Relaxed surfaces of Sc11Ge10 (I4/mmm)

Miller indices refer to the conventional cell with roughly a = 10.3 Å, c = 15.3 Å. A slab's termination, or an adsorbate's site, needn't be the most stable one. Unless it was free, the lattice is the bulk crystal's, which may come from another functional.

A (101) slab (20 Ge and 22 Sc atoms), relaxed in RPBE with the first 18 atoms held:
42
Lattice="10.4216 0 0 -5.2108 9.327 0 0 0 23.1693" pbc="T T F"
Sc 0 9.01 9.923
Ge 0 6.119 10.119
Sc -2.585 6.898 10.644
Sc 2.585 6.898 10.644
Sc 1.83 1.022 10.763
Sc 8.592 1.022 10.763
Ge 3.059 3.992 11.281
Ge 7.363 3.992 11.281
Ge 5.211 7.859 11.291
Sc 5.211 2.304 11.688
Sc 0 3.895 11.739
Ge 3.717 0 12.28
Ge 6.705 0 12.28
Sc 5.211 5.432 12.822
Sc 0 7.023 12.873
Ge 0 1.468 13.269
Ge -2.152 5.335 13.28
Ge 2.152 5.335 13.28
Sc 0 7.098 7.644
Ge -3.105 6.403 7.794
Ge 3.105 6.403 7.794
Ge -2.314 8.761 8.404
Ge 2.314 8.761 8.404
Sc 5.211 8.418 8.526
Sc -1.825 4.191 8.745
Sc 1.825 4.191 8.745
Ge 0 2.18 9.067
Ge 3.93 2.372 9.061
Ge 6.492 2.372 9.061
Sc 5.211 5.041 9.266
Sc 2.642 2.503 13.649
Sc 7.779 2.503 13.649
Sc -3.418 8.134 13.743
Sc 3.418 8.134 13.743
Ge 5.211 3.029 14.734
Sc 5.211 0.151 14.756
Sc 0 4.444 14.978
Ge 5.211 6.954 15.393
Ge -1.281 6.976 15.634
Ge 1.281 6.976 15.634
Sc 3.396 5.069 15.72
Sc 7.025 5.069 15.72

A (101) slab (20 Ge and 22 Sc atoms), relaxed in RPBE with the first 25 atoms held:
42
Lattice="10.4216 0 0 -5.2108 9.327 0 0 0 23.1693" pbc="T T F"
Sc 0 7.098 6.394
Ge -3.105 6.403 6.544
Ge 3.105 6.403 6.544
Ge -2.314 8.761 7.154
Ge 2.314 8.761 7.154
Sc 5.211 8.418 7.276
Sc -1.825 4.191 7.495
Sc 1.825 4.191 7.495
Ge 0 2.18 7.817
Ge 3.93 2.372 7.811
Ge 6.492 2.372 7.811
Sc 5.211 5.041 8.016
Sc 0 9.01 8.673
Ge 0 6.119 8.869
Sc -2.585 6.898 9.394
Sc 2.585 6.898 9.394
Sc 1.83 1.022 9.513
Sc 8.592 1.022 9.513
Ge 3.059 3.992 10.031
Ge 7.363 3.992 10.031
Ge 5.211 7.859 10.041
Sc 5.211 2.304 10.438
Sc 0 3.895 10.489
Ge 3.717 0 11.03
Ge 6.705 0 11.03
Sc 0 7.036 11.549
Sc 5.211 5.35 11.644
Ge 0 1.531 12.096
Ge -2.173 5.444 12.08
Ge 2.173 5.444 12.08
Sc 2.644 2.553 12.409
Sc 7.777 2.553 12.409
Sc -3.44 8.159 12.491
Sc 3.44 8.159 12.491
Sc 5.211 0.157 13.491
Ge 5.211 3.033 13.512
Sc 0 4.462 13.727
Ge 5.211 6.974 14.171
Ge -1.288 7.002 14.367
Ge 1.288 7.002 14.367
Sc 3.398 5.085 14.507
Sc 7.024 5.085 14.507

A (101) slab (20 Ge and 22 Sc atoms), relaxed in RPBE with the first 24 atoms held:
42
Lattice="10.4216 0 0 -5.2108 9.327 0 0 0 23.1693" pbc="T T F"
Sc 3.396 5.069 6.199
Sc 7.025 5.069 6.199
Ge -1.281 6.976 6.286
Ge 1.281 6.976 6.286
Ge 5.211 6.954 6.526
Sc 0 4.444 6.942
Sc 5.211 0.151 7.164
Ge 5.211 3.029 7.186
Sc -3.418 8.134 8.176
Sc 3.418 8.134 8.176
Sc 2.642 2.503 8.27
Sc 7.779 2.503 8.27
Ge -2.152 5.335 8.64
Ge 2.152 5.335 8.64
Ge 0 1.468 8.65
Sc 0 7.023 9.047
Sc 5.211 5.432 9.098
Ge 3.717 0 9.639
Ge 6.705 0 9.639
Sc 5.211 2.304 10.232
Sc 0 3.895 10.181
Ge 3.059 3.992 10.639
Ge 7.363 3.992 10.639
Ge 5.211 7.859 10.628
Sc -2.593 6.912 11.203
Sc 2.593 6.912 11.203
Sc 1.87 1.089 11.309
Sc 8.551 1.089 11.309
Ge 0 6.114 11.796
Sc 0 9.22 12.079
Sc 5.211 5.107 12.625
Ge 0 2.229 12.936
Ge 3.946 2.462 12.892
Ge 6.475 2.462 12.892
Sc -1.821 4.247 13.173
Sc 1.821 4.247 13.173
Sc 5.211 8.435 13.397
Ge -2.313 8.766 13.525
Ge 2.313 8.766 13.525
Ge -3.108 6.442 14.1
Ge 3.108 6.442 14.1
Sc 0 7.129 14.25

A (101) slab with H added as an adsorbate (20 Ge, 1 H and 22 Sc atoms), relaxed in RPBE with the first 25 atoms held:
43
Lattice="10.4216 0 0 -5.2108 9.327 0 0 0 23.1693" pbc="T T F"
Sc 0 7.098 6.394
Ge -3.105 6.403 6.544
Ge 3.105 6.403 6.544
Ge -2.314 8.761 7.154
Ge 2.314 8.761 7.154
Sc 5.211 8.418 7.276
Sc -1.825 4.191 7.495
Sc 1.825 4.191 7.495
Ge 0 2.18 7.817
Ge 3.93 2.372 7.811
Ge 6.492 2.372 7.811
Sc 5.211 5.041 8.016
Sc 0 9.01 8.673
Ge 0 6.119 8.869
Sc -2.585 6.898 9.394
Sc 2.585 6.898 9.394
Sc 1.83 1.022 9.513
Sc 8.592 1.022 9.513
Ge 3.059 3.992 10.031
Ge 7.363 3.992 10.031
Ge 5.211 7.859 10.041
Sc 5.211 2.304 10.438
Sc 0 3.895 10.489
Ge 3.717 0 11.03
Ge 6.705 0 11.03
Sc 0.006 7.049 11.537
Sc 5.21 5.34 11.647
Ge 0.003 1.504 12.05
Ge -2.195 5.496 12.02
Ge 2.153 5.432 12.095
Sc 2.642 2.544 12.396
Sc 7.804 2.579 12.475
Sc 3.435 8.145 12.499
Sc -3.459 8.18 12.493
Sc 5.204 0.148 13.488
Ge 5.195 3.018 13.489
Sc -0.101 4.456 13.713
Ge 5.221 6.954 14.17
H -1.901 3.517 14.302
Ge -1.294 7.022 14.355
Ge 1.284 6.972 14.356
Sc 3.411 5.073 14.506
Sc 7.066 5.051 14.481

A (101) slab with H added as an adsorbate (20 Ge, 1 H and 22 Sc atoms), relaxed in RPBE with the first 24 atoms held:
43
Lattice="10.4216 0 0 -5.2108 9.327 0 0 0 23.1693" pbc="T T F"
Sc 3.396 5.069 6.199
Sc 7.025 5.069 6.199
Ge -1.281 6.976 6.286
Ge 1.281 6.976 6.286
Ge 5.211 6.954 6.526
Sc 0 4.444 6.942
Sc 5.211 0.151 7.164
Ge 5.211 3.029 7.186
Sc -3.418 8.134 8.176
Sc 3.418 8.134 8.176
Sc 2.642 2.503 8.27
Sc 7.779 2.503 8.27
Ge -2.152 5.335 8.64
Ge 2.152 5.335 8.64
Ge 0 1.468 8.65
Sc 0 7.023 9.047
Sc 5.211 5.432 9.098
Ge 3.717 0 9.639
Ge 6.705 0 9.639
Sc 5.211 2.304 10.232
Sc 0 3.895 10.181
Ge 3.059 3.992 10.639
Ge 7.363 3.992 10.639
Ge 5.211 7.859 10.628
Sc -2.594 6.904 11.212
Sc 2.594 6.905 11.211
Sc 1.895 1.092 11.303
Sc 8.527 1.093 11.303
Ge 0 6.168 11.685
Sc 0 9.23 12.107
Sc 5.211 5.12 12.601
Ge 0 2.154 12.91
Ge 3.929 2.506 12.881
Ge 6.493 2.506 12.881
Sc -1.699 4.275 13.262
Sc 1.7 4.275 13.26
Sc 5.211 8.416 13.376
Ge -2.293 8.722 13.524
Ge 2.293 8.723 13.523
Ge -3.166 6.437 14.08
Ge 3.165 6.438 14.08
Sc -0.001 6.987 14.216
H 0.004 4.95 14.412

A (101) slab with OH added as an adsorbate (20 Ge, 1 H, 1 O and 22 Sc atoms), relaxed in RPBE with the first 25 atoms held:
44
Lattice="10.4216 0 0 -5.2108 9.327 0 0 0 23.1693" pbc="T T F"
Sc 0 7.098 6.394
Ge -3.105 6.403 6.544
Ge 3.105 6.403 6.544
Ge -2.314 8.761 7.154
Ge 2.314 8.761 7.154
Sc 5.211 8.418 7.276
Sc -1.825 4.191 7.495
Sc 1.825 4.191 7.495
Ge 0 2.18 7.817
Ge 3.93 2.372 7.811
Ge 6.492 2.372 7.811
Sc 5.211 5.041 8.016
Sc 0 9.01 8.673
Ge 0 6.119 8.869
Sc -2.585 6.898 9.394
Sc 2.585 6.898 9.394
Sc 1.83 1.022 9.513
Sc 8.592 1.022 9.513
Ge 3.059 3.992 10.031
Ge 7.363 3.992 10.031
Ge 5.211 7.859 10.041
Sc 5.211 2.304 10.438
Sc 0 3.895 10.489
Ge 3.717 0 11.03
Ge 6.705 0 11.03
Sc 0.006 7.051 11.535
Sc 5.209 5.339 11.65
Ge 0.009 1.472 11.999
Ge -2.19 5.492 12.031
Ge 2.153 5.438 12.092
Sc 2.622 2.552 12.398
Sc 7.813 2.567 12.5
Sc 3.432 8.139 12.505
Sc -3.464 8.182 12.495
Sc 5.197 0.151 13.483
Ge 5.179 3.017 13.471
Sc -0.097 4.47 13.751
Ge 5.221 6.948 14.178
Ge -1.31 7.04 14.337
Ge 1.284 6.995 14.37
O -1.831 3.376 14.548
Sc 7.083 5.029 14.495
Sc 3.401 5.07 14.506
H 8.66 2.657 15.2

A (101) slab with OH added as an adsorbate (20 Ge, 1 H, 1 O and 22 Sc atoms), relaxed in RPBE with the first 24 atoms held:
44
Lattice="10.4216 0 0 -5.2108 9.327 0 0 0 23.1693" pbc="T T F"
Sc 3.396 5.069 6.199
Sc 7.025 5.069 6.199
Ge -1.281 6.976 6.286
Ge 1.281 6.976 6.286
Ge 5.211 6.954 6.526
Sc 0 4.444 6.942
Sc 5.211 0.151 7.164
Ge 5.211 3.029 7.186
Sc -3.418 8.134 8.176
Sc 3.418 8.134 8.176
Sc 2.642 2.503 8.27
Sc 7.779 2.503 8.27
Ge -2.152 5.335 8.64
Ge 2.152 5.335 8.64
Ge 0 1.468 8.65
Sc 0 7.023 9.047
Sc 5.211 5.432 9.098
Ge 3.717 0 9.639
Ge 6.705 0 9.639
Sc 5.211 2.304 10.232
Sc 0 3.895 10.181
Ge 3.059 3.992 10.639
Ge 7.363 3.992 10.639
Ge 5.211 7.859 10.628
Sc -2.598 6.912 11.209
Sc 2.598 6.911 11.209
Sc 1.899 1.1 11.288
Sc 8.523 1.099 11.288
Ge 0 6.174 11.7
Sc 0 9.239 12.104
Sc 5.212 5.131 12.57
Ge 0 2.162 12.847
Ge 3.924 2.513 12.887
Ge 6.497 2.512 12.887
Sc -1.695 4.289 13.304
Sc 1.695 4.289 13.306
Sc 5.211 8.441 13.359
Ge -2.294 8.744 13.518
Ge 2.294 8.743 13.52
Ge 3.215 6.463 14.049
Ge -3.214 6.464 14.051
Sc -0.002 7.034 14.217
O -0.001 4.924 14.706
H -0.004 4.543 15.6

A (114) slab (60 Ge and 66 Sc atoms), relaxed in RPBE with the first 46 atoms held:
126
Lattice="14.7384 0 0 7.3692 16.6451 0 0 0 24.8286" pbc="T T F"
Ge 12.11 7.793 10.529
Sc 14.738 7.829 10.51
Ge 17.367 7.793 10.529
Ge 14.738 10.943 10.875
Sc 5.513 0.59 11.002
Sc 9.226 0.59 11.002
Sc 12.882 13.125 11.038
Sc 16.595 13.125 11.038
Ge 11.054 15.18 11.02
Ge 18.423 15.18 11.02
Ge 7.369 2.773 11.165
Ge 4.741 5.922 11.511
Sc 7.369 5.886 11.53
Ge 9.997 5.922 11.511
Sc 7.369 11.297 11.55
Ge 10.412 11.399 11.745
Ge 19.064 11.399 11.745
Ge 7.369 16.266 11.71
Sc 4.942 8.705 11.834
Sc 9.796 8.705 11.834
Ge 14.738 5.239 11.87
Ge 14.738 15.131 12.306
Sc 2.427 0.712 12.462
Sc 12.311 0.712 12.462
Ge 1.856 3.595 12.732
Sc 4.782 3.595 12.732
Sc 9.957 3.595 12.732
Ge 12.882 3.595 12.732
Sc 9.226 13.998 12.702
Sc 20.251 13.998 12.702
Sc 12.882 9.837 12.763
Sc 16.595 9.837 12.763
Sc 12.311 6.478 13.003
Sc 17.165 6.478 13.003
Ge 7.369 8.705 13.159
Ge 14.738 1.952 13.595
Sc 12.311 15.13 13.63
Sc 17.165 15.13 13.63
Ge 11.695 12.436 13.72
Ge 17.782 12.436 13.72
Ge 14.738 7.569 13.755
Sc 7.369 1.304 13.935
Sc 14.738 12.538 13.915
Ge 4.741 1.268 13.954
Ge 9.997 1.268 13.954
Ge 7.369 4.418 14.3
Ge 3.655 5.318 7.679
Ge 11.083 5.318 7.679
Sc 2.097 3.049 7.772
Sc 12.642 3.049 7.772
Sc 13.081 7.099 7.836
Sc 16.395 7.099 7.836
Ge 14.738 1.223 7.891
Ge 14.738 9.337 7.975
Ge 12.081 12.616 8.118
Ge 17.396 12.616 8.118
Ge 4.503 1.315 8.209
Ge 10.235 1.315 8.209
Sc 14.738 12.263 8.299
Ge 7.369 11.79 8.441
Sc 12.253 15.232 8.414
Sc 17.224 15.232 8.414
Sc 7.369 1.205 8.465
Ge 7.369 5.474 8.511
Ge 14.738 4.946 8.596
Sc 5.205 7.148 8.918
Sc 9.534 7.148 8.918
Ge 5.517 10.111 9.216
Ge 9.222 10.111 9.216
Sc 5.361 3.855 9.33
Sc 9.377 3.855 9.33
Sc 12.209 10.23 9.384
Sc 17.268 10.23 9.384
Sc 9.171 16.502 9.44
Sc 20.306 16.502 9.44
Sc 9.817 12.948 9.467
Sc 19.66 12.948 9.467
Ge 14.738 15.201 9.525
Sc 2.37 4.993 10.244
Sc 12.368 4.993 10.244
Ge 3.135 2.299 10.307
Ge 11.604 2.299 10.307
Ge 7.369 8.579 10.289
Ge 7.369 14.011 10.313
Sc 14.738 2.478 10.469
Sc 5.55 6.632 14.38
Sc 9.188 6.632 14.38
Sc 5.478 10.653 14.363
Sc 9.26 10.653 14.363
Ge 11.089 8.645 14.47
Ge 18.388 8.645 14.47
Ge 7.369 12.877 14.584
Sc 7.369 16.165 14.822
Sc 14.738 4.757 14.919
Ge 10.106 16.074 15.045
Ge 19.37 16.074 15.045
Ge 14.738 15.229 15.096
Ge 3.186 4.894 15.23
Ge 11.553 4.894 15.23
Ge 14.738 9.827 15.16
Sc 2.43 2.219 15.294
Sc 12.308 2.219 15.294
Ge 7.369 8.64 15.875
Sc 10.131 13.511 15.871
Sc 19.346 13.511 15.871
Sc 5.47 3.375 16.024
Sc 9.268 3.375 16.024
Sc 12.88 7.352 15.999
Sc 16.597 7.352 15.999
Sc 12.296 10.877 16.01
Sc 17.181 10.877 16.01
Ge 14.738 2.247 16.273
Ge 12.963 13.775 16.445
Ge 16.514 13.775 16.445
Sc 12.699 16.611 16.462
Sc 16.778 16.611 16.462
Sc 7.369 5.996 16.958
Sc 4.866 8.63 17.029
Sc 9.872 8.63 17.029
Sc 7.369 11.233 16.987
Ge 7.369 1.723 17.091
Ge 4.621 5.926 17.137
Ge 10.118 5.926 17.137
Ge 14.738 12.017 17.106
Ge 10.017 11.29 17.386
Ge 19.46 11.29 17.386

A (114) slab (60 Ge and 66 Sc atoms), relaxed in RPBE with the first 84 atoms held:
126
Lattice="14.7384 0 0 7.3692 16.6451 0 0 0 24.8286" pbc="T T F"
Ge 3.655 5.318 6.429
Ge 11.083 5.318 6.429
Sc 2.097 3.049 6.522
Sc 12.642 3.049 6.522
Ge 14.738 1.223 6.641
Sc 13.081 7.099 6.586
Sc 16.395 7.099 6.586
Ge 14.738 9.337 6.725
Ge 12.081 12.616 6.868
Ge 17.396 12.616 6.868
Ge 4.503 1.315 6.959
Ge 10.235 1.315 6.959
Sc 14.738 12.263 7.049
Sc 7.369 1.205 7.215
Ge 7.369 11.79 7.191
Sc 12.253 15.232 7.164
Sc 17.224 15.232 7.164
Ge 14.738 4.946 7.346
Ge 7.369 5.474 7.261
Sc 5.205 7.148 7.668
Sc 9.534 7.148 7.668
Ge 5.517 10.111 7.966
Ge 9.222 10.111 7.966
Sc 5.361 3.855 8.08
Sc 9.377 3.855 8.08
Sc 12.209 10.23 8.134
Sc 17.268 10.23 8.134
Sc 9.817 12.948 8.217
Sc 19.66 12.948 8.217
Sc 9.171 16.502 8.19
Sc 20.306 16.502 8.19
Ge 14.738 15.201 8.275
Sc 2.37 4.993 8.994
Sc 12.368 4.993 8.994
Ge 7.369 8.579 9.039
Ge 3.135 2.299 9.057
Ge 11.604 2.299 9.057
Ge 7.369 14.011 9.063
Sc 14.738 2.478 9.219
Ge 12.11 7.793 9.279
Sc 14.738 7.829 9.26
Ge 17.367 7.793 9.279
Ge 14.738 10.943 9.625
Sc 5.513 0.59 9.752
Sc 9.226 0.59 9.752
Sc 12.882 13.125 9.788
Sc 16.595 13.125 9.788
Ge 11.054 15.18 9.77
Ge 18.423 15.18 9.77
Ge 7.369 2.773 9.915
Ge 4.741 5.922 10.261
Sc 7.369 5.886 10.28
Ge 9.997 5.922 10.261
Sc 7.369 11.297 10.3
Ge 10.412 11.399 10.495
Ge 19.064 11.399 10.495
Ge 7.369 16.266 10.46
Ge 14.738 5.239 10.62
Sc 4.942 8.705 10.584
Sc 9.796 8.705 10.584
Ge 14.738 15.131 11.056
Sc 2.427 0.712 11.212
Sc 12.311 0.712 11.212
Ge 1.856 3.595 11.482
Sc 4.782 3.595 11.482
Sc 9.957 3.595 11.482
Ge 12.882 3.595 11.482
Sc 12.882 9.837 11.513
Sc 16.595 9.837 11.513
Sc 9.226 13.998 11.452
Sc 20.251 13.998 11.452
Sc 12.311 6.478 11.753
Sc 17.165 6.478 11.753
Ge 7.369 8.705 11.909
Ge 14.738 1.952 12.345
Sc 12.311 15.13 12.38
Sc 17.165 15.13 12.38
Ge 14.738 7.569 12.505
Ge 11.695 12.436 12.47
Ge 17.782 12.436 12.47
Ge 4.741 1.268 12.704
Sc 7.369 1.304 12.685
Ge 9.997 1.268 12.704
Sc 14.738 12.538 12.665
Ge 7.369 4.473 12.92
Sc 5.549 6.647 13.124
Sc 9.189 6.647 13.124
Sc 5.478 10.658 13.112
Sc 9.26 10.658 13.112
Ge 11.092 8.651 13.221
Ge 18.385 8.651 13.221
Ge 7.369 12.882 13.335
Sc 7.369 16.166 13.573
Sc 14.738 4.761 13.665
Ge 14.738 15.228 13.846
Ge 10.109 16.084 13.802
Ge 19.367 16.084 13.802
Ge 14.738 9.825 13.913
Sc 2.43 2.231 14.04
Sc 12.308 2.231 14.04
Ge 3.194 4.901 13.98
Ge 11.544 4.901 13.98
Ge 7.369 8.654 14.625
Sc 10.131 13.517 14.618
Sc 19.346 13.517 14.618
Sc 5.503 3.404 14.729
Sc 9.235 3.404 14.729
Sc 12.881 7.355 14.747
Sc 16.596 7.355 14.747
Sc 12.298 10.883 14.762
Sc 17.178 10.883 14.762
Ge 14.738 2.254 15.02
Ge 12.959 13.778 15.196
Ge 16.518 13.778 15.196
Sc 12.704 16.615 15.209
Sc 16.772 16.615 15.209
Sc 7.369 6.018 15.703
Sc 7.369 11.242 15.738
Ge 7.369 1.744 15.825
Sc 4.866 8.637 15.778
Sc 9.873 8.637 15.778
Ge 4.631 5.93 15.88
Ge 10.108 5.93 15.88
Ge 14.738 12.03 15.857
Ge 10.017 11.296 16.136
Ge 19.46 11.296 16.136

A (114) slab (60 Ge and 66 Sc atoms), relaxed in RPBE with the first 84 atoms held:
126
Lattice="14.7384 0 0 7.3692 16.6451 0 0 0 24.8286" pbc="T T F"
Ge 10.017 11.29 6.193
Ge 19.46 11.29 6.193
Ge 4.621 5.926 6.441
Ge 10.118 5.926 6.441
Ge 7.369 1.723 6.488
Sc 4.866 8.63 6.549
Sc 9.872 8.63 6.549
Ge 14.738 12.017 6.473
Sc 7.369 5.996 6.621
Sc 7.369 11.233 6.592
Ge 12.963 13.775 7.134
Ge 16.514 13.775 7.134
Sc 12.699 16.611 7.117
Sc 16.778 16.611 7.117
Ge 14.738 2.247 7.306
Sc 5.47 3.375 7.555
Sc 9.268 3.375 7.555
Sc 12.88 7.352 7.58
Sc 16.597 7.352 7.58
Sc 12.296 10.877 7.569
Sc 17.181 10.877 7.569
Ge 7.369 8.64 7.704
Sc 10.131 13.511 7.707
Sc 19.346 13.511 7.707
Sc 2.43 2.219 8.285
Sc 12.308 2.219 8.285
Ge 3.186 4.894 8.348
Ge 11.553 4.894 8.348
Ge 14.738 9.827 8.418
Ge 14.738 15.229 8.483
Ge 10.106 16.074 8.534
Ge 19.37 16.074 8.534
Sc 14.738 4.757 8.659
Sc 7.369 16.165 8.756
Ge 7.369 12.877 8.994
Ge 11.089 8.645 9.108
Ge 18.388 8.645 9.108
Sc 5.55 6.632 9.199
Sc 9.188 6.632 9.199
Sc 5.478 10.653 9.216
Sc 9.26 10.653 9.216
Ge 7.369 4.418 9.279
Ge 4.741 1.268 9.625
Sc 7.369 1.304 9.644
Ge 9.997 1.268 9.625
Sc 14.738 12.538 9.664
Ge 14.738 7.569 9.824
Ge 11.695 12.436 9.858
Ge 17.782 12.436 9.858
Sc 12.311 15.13 9.948
Sc 17.165 15.13 9.948
Ge 14.738 1.952 9.984
Ge 7.369 8.705 10.42
Sc 12.311 6.478 10.575
Sc 17.165 6.478 10.575
Ge 1.856 3.595 10.846
Sc 4.782 3.595 10.846
Sc 9.957 3.595 10.846
Ge 12.882 3.595 10.846
Sc 12.882 9.837 10.816
Sc 16.595 9.837 10.816
Sc 9.226 13.998 10.877
Sc 20.251 13.998 10.877
Sc 2.427 0.712 11.117
Sc 12.311 0.712 11.117
Ge 14.738 15.131 11.273
Ge 14.738 5.239 11.709
Sc 4.942 8.705 11.744
Sc 9.796 8.705 11.744
Ge 10.412 11.399 11.834
Ge 19.064 11.399 11.834
Ge 7.369 16.266 11.869
Sc 7.369 5.886 12.049
Sc 7.369 11.297 12.029
Ge 4.741 5.922 12.068
Ge 9.997 5.922 12.068
Ge 7.369 2.773 12.413
Sc 12.882 13.125 12.541
Sc 16.595 13.125 12.541
Sc 5.513 0.59 12.576
Sc 9.226 0.59 12.576
Ge 11.054 15.18 12.559
Ge 18.423 15.18 12.559
Ge 14.738 10.943 12.704
Sc 14.738 7.793 12.879
Sc 14.738 2.472 13.105
Ge 12.032 7.79 13.118
Ge 17.445 7.79 13.118
Ge 3.137 2.294 13.273
Ge 11.601 2.294 13.273
Sc 2.368 4.982 13.322
Sc 12.371 4.982 13.322
Ge 7.369 8.581 13.294
Ge 7.369 14.007 13.269
Sc 9.821 12.95 14.114
Sc 19.656 12.95 14.114
Ge 14.738 15.202 14.055
Sc 9.169 16.5 14.14
Sc 20.308 16.5 14.14
Sc 12.198 10.247 14.195
Sc 17.279 10.247 14.195
Sc 5.358 3.853 14.251
Sc 9.38 3.853 14.251
Ge 5.529 10.119 14.375
Ge 9.209 10.119 14.375
Sc 5.222 7.147 14.672
Sc 9.517 7.147 14.672
Ge 14.738 4.93 14.965
Sc 7.369 1.207 15.115
Ge 7.369 5.458 15.078
Ge 7.369 11.819 15.142
Sc 12.253 15.236 15.166
Sc 17.224 15.236 15.166
Sc 14.738 12.278 15.271
Ge 4.503 1.317 15.372
Ge 10.236 1.317 15.372
Ge 14.738 9.344 15.503
Ge 12.081 12.623 15.472
Ge 17.395 12.623 15.472
Ge 14.738 1.223 15.689
Sc 13.097 7.104 15.698
Sc 16.38 7.104 15.698
Sc 2.097 3.048 15.804
Sc 12.642 3.048 15.804
Ge 3.646 5.325 15.894
Ge 11.093 5.325 15.894

A (114) slab with H added as an adsorbate (60 Ge, 1 H and 66 Sc atoms), relaxed in RPBE with the first 84 atoms held:
127
Lattice="14.7384 0 0 7.3692 16.6451 0 0 0 24.8286" pbc="T T F"
Ge 3.655 5.318 6.429
Ge 11.083 5.318 6.429
Sc 2.097 3.049 6.522
Sc 12.642 3.049 6.522
Ge 14.738 1.223 6.641
Sc 13.081 7.099 6.586
Sc 16.395 7.099 6.586
Ge 14.738 9.337 6.725
Ge 12.081 12.616 6.868
Ge 17.396 12.616 6.868
Ge 4.503 1.315 6.959
Ge 10.235 1.315 6.959
Sc 14.738 12.263 7.049
Sc 7.369 1.205 7.215
Ge 7.369 11.79 7.191
Sc 12.253 15.232 7.164
Sc 17.224 15.232 7.164
Ge 14.738 4.946 7.346
Ge 7.369 5.474 7.261
Sc 5.205 7.148 7.668
Sc 9.534 7.148 7.668
Ge 5.517 10.111 7.966
Ge 9.222 10.111 7.966
Sc 5.361 3.855 8.08
Sc 9.377 3.855 8.08
Sc 12.209 10.23 8.134
Sc 17.268 10.23 8.134
Sc 9.817 12.948 8.217
Sc 19.66 12.948 8.217
Sc 9.171 16.502 8.19
Sc 20.306 16.502 8.19
Ge 14.738 15.201 8.275
Sc 2.37 4.993 8.994
Sc 12.368 4.993 8.994
Ge 7.369 8.579 9.039
Ge 3.135 2.299 9.057
Ge 11.604 2.299 9.057
Ge 7.369 14.011 9.063
Sc 14.738 2.478 9.219
Ge 12.11 7.793 9.279
Sc 14.738 7.829 9.26
Ge 17.367 7.793 9.279
Ge 14.738 10.943 9.625
Sc 5.513 0.59 9.752
Sc 9.226 0.59 9.752
Sc 12.882 13.125 9.788
Sc 16.595 13.125 9.788
Ge 11.054 15.18 9.77
Ge 18.423 15.18 9.77
Ge 7.369 2.773 9.915
Ge 4.741 5.922 10.261
Sc 7.369 5.886 10.28
Ge 9.997 5.922 10.261
Sc 7.369 11.297 10.3
Ge 10.412 11.399 10.495
Ge 19.064 11.399 10.495
Ge 7.369 16.266 10.46
Ge 14.738 5.239 10.62
Sc 4.942 8.705 10.584
Sc 9.796 8.705 10.584
Ge 14.738 15.131 11.056
Sc 2.427 0.712 11.212
Sc 12.311 0.712 11.212
Ge 1.856 3.595 11.482
Sc 4.782 3.595 11.482
Sc 9.957 3.595 11.482
Ge 12.882 3.595 11.482
Sc 12.882 9.837 11.513
Sc 16.595 9.837 11.513
Sc 9.226 13.998 11.452
Sc 20.251 13.998 11.452
Sc 12.311 6.478 11.753
Sc 17.165 6.478 11.753
Ge 7.369 8.705 11.909
Ge 14.738 1.952 12.345
Sc 12.311 15.13 12.38
Sc 17.165 15.13 12.38
Ge 14.738 7.569 12.505
Ge 11.695 12.436 12.47
Ge 17.782 12.436 12.47
Ge 4.741 1.268 12.704
Sc 7.369 1.304 12.685
Ge 9.997 1.268 12.704
Sc 14.738 12.538 12.665
Ge 7.369 4.474 12.92
Sc 5.546 6.648 13.126
Sc 9.193 6.648 13.126
Sc 5.48 10.662 13.112
Sc 9.258 10.662 13.112
Ge 11.096 8.652 13.232
Ge 18.381 8.652 13.232
Ge 7.369 12.879 13.331
Sc 7.369 16.169 13.572
Sc 14.738 4.786 13.713
Ge 14.738 15.224 13.846
Ge 10.109 16.085 13.803
Ge 19.368 16.085 13.803
Sc 2.43 2.231 14.034
Sc 12.309 2.231 14.034
Ge 3.195 4.898 13.978
Ge 11.544 4.898 13.978
Ge 14.738 9.8 13.95
Ge 7.369 8.656 14.625
Sc 10.131 13.519 14.618
Sc 19.346 13.519 14.618
Sc 5.504 3.406 14.731
Sc 9.234 3.406 14.731
Sc 12.917 7.336 14.724
Sc 16.56 7.336 14.724
Sc 12.294 10.878 14.761
Sc 17.183 10.878 14.761
Ge 14.738 2.246 15.011
H 14.738 6.293 15.248
Ge 12.954 13.78 15.202
Ge 16.523 13.78 15.202
Sc 12.705 16.615 15.207
Sc 16.772 16.615 15.207
Sc 7.369 6.023 15.706
Sc 7.369 11.239 15.74
Ge 7.369 1.742 15.824
Sc 4.866 8.636 15.786
Sc 9.873 8.636 15.786
Ge 4.633 5.928 15.885
Ge 10.106 5.928 15.885
Ge 14.738 12.041 15.852
Ge 10.016 11.297 16.136
Ge 19.461 11.297 16.136
